Relaxed surfaces of Mn5Nb4Li6H30 (I4)

Miller indices refer to the conventional cell with roughly a = 9.8 Å, c = 6.2 Å. A slab's termination, or an adsorbate's site, needn't be the most stable one. Unless it was free, the lattice is the bulk crystal's, which may come from another functional.

A (211) slab (90 H, 18 Li, 15 Mn and 12 Nb atoms, net moment 3 μB), relaxed in r2SCAN with the first 45 atoms held:
135
Lattice="7.6151 0 0 3.6873 11.06 0 0 0 24.1054" pbc="T T F"
H 5.787 3.127 10.991
Li 7.625 0.134 11.095
H 5.775 1.175 11.117
H 7.532 2.245 11.063
H 1.873 3.495 11.098
H 3.773 4.341 11.077
H 5.694 5.477 11.061
H 3.537 8.901 11.123
H 5.46 9.983 11.119
H 1.855 1.267 11.193
Nb 3.682 2.176 11.173
Nb 7.642 4.506 11.153
H 5.504 7.852 11.194
Li 7.455 8.958 11.233
H 3.765 0.177 11.284
H 9.365 5.592 11.275
Li 3.674 6.591 11.265
H 7.482 6.591 11.271
H 9.344 7.867 11.315
H 9.403 10.067 11.275
Mn 5.135 4.242 11.887
Mn 1.129 2.447 12.045
Mn 4.763 8.943 12.144
Mn 5.111 0.218 12.175
Mn 8.745 6.714 12.274
H 4.47 5.379 12.802
H 2.505 2.378 12.893
H 4.433 3.252 12.911
H 6.354 4.388 12.894
Li 6.121 6.693 12.918
Nb 9.987 8.945 12.876
Li 2.458 0.137 13.033
H 0.512 1.325 13.028
Li 2.559 4.511 13.043
H 2.508 6.633 13.028
H 4.265 7.703 12.974
H 8.002 7.878 13.042
H 8.214 10.045 13.044
H 4.231 10.163 12.996
H 6.423 0.113 13.077
H 4.341 1.227 13.115
Nb 6.333 2.216 13.051
H 8.185 3.512 13.069
H 8.088 5.518 13.102
H 6.091 9.014 13.059
H 4.08 9.717 7.008
H 0.869 0.74 7.192
H 2.72 6.911 7.245
H 6.154 9.053 7.433
H 8.114 10.131 7.383
H 10.112 10.833 7.429
H 4.356 1.322 7.497
H 8.153 7.915 7.455
H 6.157 4.318 7.635
Li 6.447 6.693 7.569
H 4.679 7.784 7.602
Li 6.472 2.148 7.668
H 4.122 3.58 7.73
H 8.027 5.488 7.666
H 4.596 5.688 7.654
Nb 2.683 0.108 7.798
H 2.442 2.168 7.768
H 8.093 3.426 7.758
Li 2.184 4.474 7.76
Nb 10.001 8.78 7.816
Mn 3.888 10.723 8.228
Mn 7.427 9.059 8.39
Mn 3.801 6.834 8.499
Mn 3.767 2.301 8.676
Mn 7.347 4.48 8.718
H 7.195 0.915 9.025
H 5.239 2.305 9.226
Nb 5.003 4.489 9.213
H 3.145 5.528 9.194
Li 1.104 2.269 9.308
H 6.832 7.89 9.335
H 8.797 8.984 9.289
H 10.741 9.843 9.341
H 5.092 10.965 9.272
Li 5.283 0.126 9.391
H 6.965 3.164 9.448
H 6.767 5.784 9.372
Li 8.653 6.674 9.383
H 2.765 7.669 9.384
Nb 5.066 8.79 9.384
H 3.309 0.978 9.479
H 2.929 3.313 9.531
H 8.732 4.625 9.517
H 6.978 10.115 9.478
H 4.909 6.712 9.643
H 6.792 7.864 14.518
H 1.305 0.043 14.65
H 4.691 2.477 14.647
Li 5.064 4.548 14.646
H 3.238 7.508 14.649
H 6.798 3.456 14.707
H 3.199 5.549 14.739
H 8.785 8.789 14.667
H 10.754 9.93 14.664
H 6.766 1.158 14.755
H 4.939 6.543 14.795
Nb 8.659 6.619 14.805
Nb 5.09 9.038 14.795
H 3.346 1.127 14.88
H 2.94 3.455 14.934
H 8.727 4.658 14.905
Li 8.734 11.048 14.864
Li 1.021 2.431 14.95
H 6.898 5.685 14.994
H 6.854 9.928 15.128
Mn 6.016 2.34 15.543
Mn 10.162 8.681 15.461
Mn 6.187 6.972 15.691
Mn 2.425 0.141 15.787
Mn 2.427 4.72 15.844
Nb 3.7 2.33 16.311
Nb 3.784 6.63 16.375
H 9.515 9.845 16.367
Li 7.368 0.308 16.484
H 1.799 1.456 16.462
H 7.311 2.353 16.491
H 5.448 3.483 16.518
H 7.56 7.048 16.524
H 9.491 7.7 16.532
H 3.73 8.764 16.543
H 5.411 1.238 16.568
Li 7.347 4.369 16.555
H 5.733 8.209 16.587
Li 7.693 9.038 16.601
H 5.089 10.237 16.587
H 1.877 3.521 16.784
H 9.268 5.714 16.816
H 3.672 4.639 16.884
H 3.518 0.437 17.021
H 5.615 6.083 16.963

A (101) slab (60 H, 12 Li, 10 Mn and 8 Nb atoms, net moment 4 μB), relaxed in r2SCAN with the first 34 atoms held:
90
Lattice="7.6151 0 0 1.3093 7.5017 0 0 0 25.3018" pbc="T T F"
Mn 5.004 5.589 10.737
H 2.054 1.058 10.797
Nb 2.612 4.887 10.944
H 5.806 0.979 11.091
H 6.332 4.731 11.062
H 1.395 3.123 11.328
H 5.701 6.864 11.448
Mn 2.757 2.317 11.461
Nb 5.264 3.096 11.509
H 2.028 6.739 11.572
H 3.976 1.392 11.883
Li 7.796 1.284 12.042
H 8.454 5.034 12.047
H 4.471 5.114 12.146
H 3.316 3.457 12.414
H 6.987 3.283 12.585
Li 3.938 7.227 12.603
H 7.693 7.058 12.698
H 2.092 1.758 12.809
H 5.71 1.509 13.026
Mn 1.424 6.215 12.987
H 2.736 5.318 13.139
Li 6.386 5.368 13.15
Li 1.296 3.573 13.541
H 5.104 3.567 13.542
H 2.088 7.498 13.609
H 5.782 7.451 13.719
Mn 6.367 2.639 13.942
H 7.745 1.892 14.075
Li 3.743 2.015 14.102
H 8.268 5.595 14.219
H 4.44 5.705 14.289
Nb 6.3 0.223 14.585
H 2.535 0.348 14.621
Li 3.532 3.22 7.421
H 4.879 4.543 7.357
H 2.317 5.68 7.496
H 1.305 3.51 7.65
H 1.181 1.323 7.789
H 7.901 5.563 8.075
Li 8.813 7.348 8.078
H 4.751 7.478 8.108
Mn 4.015 5.801 8.317
H 7.055 2.232 8.398
H 2.87 1.721 8.543
Li 6.45 4.251 8.546
Mn 1.56 4.798 8.704
H 5.683 0.34 8.947
H 4.948 2.246 8.993
H 2.994 4.212 8.951
Nb 1.221 2.401 9.236
H 5.802 6.192 9.449
H 1.689 6.103 9.629
Mn 6.248 1.666 9.742
Nb 3.89 0.647 9.787
H 4.788 4.34 9.807
H 8.134 4.271 9.758
H 7.646 0.861 9.943
H 3.519 2.847 10.194
H 3.786 6.571 10.303
H 6.979 2.898 10.459
Li 7.629 6.463 10.616
H 6.985 3.9 14.751
H 3.205 3.952 14.865
H 2.002 2.248 15.087
Mn 5.077 6.98 15.111
Nb 2.598 5.903 15.155
H 5.638 2.359 15.33
H 0.788 0.693 15.374
H 6.48 6.194 15.374
H 1.141 4.378 15.669
H 4.442 0.754 15.818
Li 5.11 4.347 15.827
Mn 2.337 3.389 16.121
Nb 7.577 2.728 16.191
H 4.538 6.343 16.482
Mn 0.176 0.026 16.636
Nb 2.523 0.919 16.649
H 6.497 0.996 16.554
H 3.58 2.568 16.772
H 6.923 4.306 16.82
H 3.018 4.666 16.831
H 2.578 6.487 17.117
Li 6.439 7.233 17.44
H 1.532 3.056 17.498
Li 1.041 5.1 17.603
H 6.686 2.681 17.725
H 0.861 0.965 17.806
H 8.209 6.861 17.849
H 3.498 0.615 18.166

A (110) slab (60 H, 12 Li, 10 Mn and 8 Nb atoms, net moment 2 μB), relaxed in r2SCAN with the first 38 atoms held:
90
Lattice="6.3151 0 0 3.1575 6.9296 0 0 0 28.7391" pbc="T T F"
Li 4.741 1.957 11.637
Nb 1.553 2.176 11.642
H 6.154 5.512 11.598
H 6.259 0.609 12.226
H 7.993 4.127 12.227
Mn 3.301 4.184 12.152
H 2.996 0.693 12.323
H 4.872 4.084 12.283
H 3.165 2.734 12.856
Li 7.899 6.197 12.861
H 6.48 2.717 12.981
Nb 4.711 6.192 13.081
Mn 6.458 1.248 13.65
H 3.323 4.853 13.622
H 6.323 4.978 13.639
H 4.836 1.323 13.708
H 1.715 1.378 13.751
H 3.197 0.147 14.32
Li 1.675 3.465 14.37
Li 4.833 3.465 14.37
H 3.197 6.782 14.419
H 4.836 5.607 15.032
H 8.03 5.551 14.989
H 6.323 1.952 15.1
H 3.323 2.077 15.117
Mn 6.458 5.682 15.089
Nb 4.711 0.738 15.658
H 6.48 4.213 15.758
Li 1.583 0.732 15.878
H 3.165 4.195 15.883
H 2.996 6.236 16.417
H 1.678 2.803 16.512
H 4.872 2.846 16.456
H 6.259 6.321 16.513
Mn 3.301 2.745 16.587
H 6.154 1.418 17.141
Nb 7.868 4.754 17.097
Li 4.741 4.973 17.102
H 2.906 4.988 6.878
H 0.266 0.151 7.412
H 2.863 1.159 7.623
Li 7.936 3.91 7.694
H 6.733 2.278 8.044
H 5.015 5.674 8.238
Mn 3.381 5.677 8.258
Li 4.722 0.859 8.37
H 8.122 5.841 8.525
Nb 1.499 0.754 8.817
H 3.333 4.168 8.845
H 6.449 4.234 9.125
H 4.903 2.844 9.397
H 6.205 6.342 9.491
Mn 6.519 2.699 9.64
H 1.775 2.825 9.622
H 6.101 1.157 9.831
Nb 4.698 4.716 10.115
H 2.981 1.419 10.229
Li 7.878 5.061 10.239
H 4.345 6.699 10.492
H 3.3 3.366 10.777
Mn 2.751 0.008 10.939
H 4.33 0.015 11.004
H 6.25 3.199 11.125
H 3.109 5.537 11.331
H 3.11 1.393 17.409
H 6.253 3.73 17.614
H 4.33 6.914 17.733
Mn 9.066 6.921 17.8
H 3.298 3.562 17.963
H 4.346 0.233 18.252
Li 1.564 1.866 18.498
H 2.982 5.51 18.509
Nb 4.698 2.214 18.624
H 6.104 5.773 18.904
H 8.091 4.104 19.12
Mn 6.52 4.231 19.099
H 6.208 0.584 19.249
H 4.904 4.088 19.338
H 6.45 2.696 19.613
H 3.345 2.767 19.905
Nb 7.818 6.175 19.922
H 1.812 1.089 20.208
Li 4.726 6.069 20.37
H 5.019 1.247 20.505
Mn 3.385 1.253 20.483
H 6.731 4.653 20.695
Li 1.612 3.011 21.043
H 2.871 5.776 21.113
H 6.579 6.776 21.323
H 2.894 1.933 21.862

A (112) slab (120 H, 24 Li, 20 Mn and 16 Nb atoms, net moment 2.8 μB), relaxed in r2SCAN with the first 94 atoms held:
180
Lattice="7.6151 0 0 0 13.8592 0 0 0 29.1616" pbc="T T F"
Mn 1.424 4.184 11.609
Mn 2.757 0 11.692
H 2.088 5.608 11.692
H 5.782 5.607 11.812
H 5.806 12.481 11.863
H 2.468 10.444 11.971
H 3.316 1.418 12.137
H 2.736 3.415 12.093
Li 6.386 3.465 12.084
Li 6.386 10.394 12.084
H 3.196 8.251 12.197
H 6.987 1.323 12.361
H 6.933 8.308 12.376
H 3.976 13.166 12.437
Nb 7.609 6.192 12.507
H 3.844 6.321 12.493
Mn 3.694 9.675 12.644
Li 0.181 13.127 12.626
H 4.391 11.125 12.812
H 0.653 4.084 12.985
H 4.44 4.213 13.007
H 0.719 11.056 12.975
Li 1.296 1.957 13.133
H 5.104 1.952 13.137
H 2.1 6.93 13.134
Nb 1.303 9.106 13.104
H 2.092 0 13.152
Mn 5.057 5.682 13.265
H 5.022 9.006 13.273
H 5.71 13.712 13.448
H 5.8 7.077 13.489
Nb 2.646 4.754 13.715
H 6.433 4.978 13.742
Li 2.628 11.902 13.741
Mn 6.367 1.248 13.862
H 6.384 11.783 13.893
H 3.126 2.803 14.071
H 0.086 7.623 14.135
H 7.145 9.664 14.067
H 3.162 9.775 14.128
Li 3.743 0.732 14.248
H 6.966 2.717 14.159
H 0.13 0.609 14.27
Nb 3.955 7.667 14.312
H 0.745 5.512 14.435
Mn 0.115 11.114 14.483
Mn 1.448 6.93 14.565
H 0.779 12.538 14.566
H 4.497 5.551 14.736
H 4.473 12.537 14.685
H 1.159 3.515 14.844
Li 5.077 3.465 14.957
H 2.007 8.347 15.01
H 1.427 10.345 14.966
Li 5.077 10.394 14.957
H 1.887 1.321 15.071
H 5.624 1.378 15.25
H 5.678 8.252 15.234
H 2.666 6.236 15.311
Nb 6.3 13.121 15.381
H 2.535 13.25 15.366
Mn 2.385 2.745 15.517
Li 6.487 6.197 15.499
H 3.082 4.195 15.685
H 7.025 4.127 15.848
H 6.959 11.013 15.858
H 3.13 11.142 15.881
H 0.791 0 16.008
Nb 7.609 2.176 15.977
H 0.783 6.93 16.025
H 3.794 8.881 16.01
Li 7.601 8.886 16.007
H 3.713 2.077 16.146
Mn 3.748 12.612 16.138
H 4.4 6.782 16.321
H 4.491 0.147 16.363
Li 1.319 4.973 16.614
Nb 1.337 11.683 16.589
H 5.124 11.908 16.616
Mn 5.058 8.177 16.735
H 5.074 4.853 16.766
H 5.836 2.734 16.94
H 1.817 9.732 16.945
H 6.392 0.693 17.008
H 1.853 2.846 17.001
H 5.657 9.646 17.032
H 6.436 7.538 17.144
Li 2.433 7.662 17.122
Nb 2.645 0.738 17.185
H 7.051 12.441 17.309
Mn 0.138 0 17.439
Mn 6.42 4.184 17.356
H 7.084 5.608 17.439
H 3.164 5.607 17.559
H 0.088 2.083 7.561
H 0.563 13.81 7.847
H 1.286 11.913 8.035
Mn 1.328 1.332 8.27
H 2.584 0.38 8.448
H 5.617 2.741 8.431
H 2.01 2.802 8.363
H 1.834 9.829 8.407
Li 6.332 0.841 8.472
Mn 2.527 11.227 8.83
H 4.215 1.594 8.931
H 3.489 12.494 8.888
H 7.034 12.521 8.914
Li 7.342 3.185 9.108
Li 0.034 10.274 9.302
H 3.799 10.338 9.324
H 3.765 3.542 9.369
Nb 1.208 13.106 9.543
H 0.521 1.38 9.56
H 0.682 8.15 9.585
H 5.148 13.348 9.6
Mn 4.981 2.587 9.878
Li 1.134 6.151 9.871
H 5.67 11.109 10.002
Nb 2.573 2.167 10.111
H 5.769 3.977 10.058
H 1.952 4.183 10.07
H 1.779 11.065 10.147
H 6.353 1.871 10.235
Li 2.39 9.155 10.198
H 3.417 0.21 10.263
H 6.561 8.826 10.381
Mn 6.284 12.565 10.382
H 7.048 0.075 10.674
H 7.053 6.784 10.687
Nb 3.947 11.716 10.745
H 0.036 11.839 10.844
Li 4.045 4.63 10.994
H 0.044 4.843 11.028
Mn 0.188 8.139 11.116
H 0.844 2.749 11.204
H 1.612 7.519 11.21
H 4.41 9.736 11.192
H 1.39 0.688 11.261
H 0.729 9.645 11.292
Nb 5.211 0.742 11.393
H 4.571 2.8 11.386
Li 5.239 7.833 11.532
H 2.039 12.453 11.545
H 7.452 10.453 17.636
Li 3.753 3.534 17.746
H 3.285 12.64 17.698
Li 3.779 10.368 17.802
H 0.709 1.421 17.913
H 0.122 3.436 17.897
H 1.295 6.04 18.108
H 0.739 8.292 18.068
H 4.348 8.405 18.129
Li 5.185 13.233 18.209
Nb 4.989 6.233 18.266
H 1.417 13.332 18.282
Mn 1.083 9.815 18.406
H 3.906 1.252 18.496
H 1.775 11.256 18.577
Li 6.355 1.957 18.715
H 5.709 3.978 18.787
Nb 6.392 9.103 18.755
H 7.501 6.898 18.866
H 6.992 13.836 18.942
H 3.126 7.216 19.029
Mn 2.503 5.745 19.054
H 1.93 4.213 19.313
Nb 0.092 4.973 19.274
H 2.359 9.305 19.302
H 5.443 10.625 19.27
Li 0.119 12.011 19.352
H 3.904 5.122 19.549
H 5.112 7.66 19.817
H 0.328 10.031 19.832
Nb 1.321 7.7 19.927
H 5.861 5.528 20.155
Mn 6.521 6.993 20.169
H 2.227 6.034 20.63
H 6.997 8.461 20.678
H 0.129 6.363 21.043
H 5.792 6.993 21.52
